Relaxed surfaces of KGe3P3 (C2/m)

Miller indices refer to the conventional cell with roughly a = 15.1 Å, b = 3.6 Å, c = 12.0 Å, beta = 99.1°. A slab's termination, or an adsorbate's site, needn't be the most stable one. Unless it was free, the lattice is the bulk crystal's, which may come from another functional.

A (001) slab (12 Ge, 4 K and 12 P atoms), relaxed in r2SCAN+rVV10:
28
Lattice="3.6458 0 0 -1.8229 7.8124 0 0 0 36.0199" pbc="T T F"
Ge 0 3.114 7.729
K 0 7.39 8.07
P 1.823 4.647 8.161
P 0.001 1.65 9.752
Ge 1.822 4.803 10.458
Ge 1.823 2.413 10.973
P -0.001 6.092 11.21
P 1.824 1.605 13.16
Ge -0.001 5.294 13.402
Ge 0.001 2.897 13.891
P 1.822 6.074 14.626
P 0 3.042 16.182
K 1.823 0.301 16.487
Ge 1.823 4.561 16.576
Ge 0 0.458 19.444
K 0 4.719 19.533
P 1.823 1.978 19.838
P 1.824 6.759 21.393
Ge 1.822 2.123 22.129
Ge 0.001 7.538 22.618
P -0.001 3.415 22.86
P 0.001 6.741 24.81
Ge -0.001 2.607 25.047
Ge 0 0.216 25.562
P 1.822 3.37 26.268
P 0 0.373 27.859
K 0 5.442 27.95
Ge 1.823 1.906 28.291

A (20-1) slab (12 Ge, 4 K and 12 P atoms), relaxed in r2SCAN+rVV10:
28
Lattice="3.6458 0 0 1.8229 12.6994 0 0 0 27.6501" pbc="T T F"
P 3.646 1.535 7.744
P 3.646 10.857 7.863
K 3.646 7.231 8.46
Ge 1.823 0.323 8.605
Ge 1.823 9.972 9.139
P 1.823 4.621 9.17
Ge 3.646 3.176 9.393
Ge 3.646 12.551 11.022
Ge 1.823 5.832 11.332
P 1.823 11.126 11.304
Ge 3.646 2.701 11.789
K 3.646 8.649 12.452
P 3.646 4.871 12.558
P 1.823 1.513 12.673
P 3.646 11.186 14.977
P 1.823 7.828 15.092
K 1.823 4.051 15.198
Ge 1.823 9.999 15.861
P 3.646 1.573 16.346
Ge 3.646 6.867 16.318
Ge 1.823 0.148 16.628
Ge 1.823 9.524 18.257
Ge 3.646 2.728 18.511
P 3.646 8.079 18.481
Ge 3.646 12.376 19.045
K 1.823 5.468 19.191
P 1.823 1.842 19.787
P 1.823 11.165 19.906
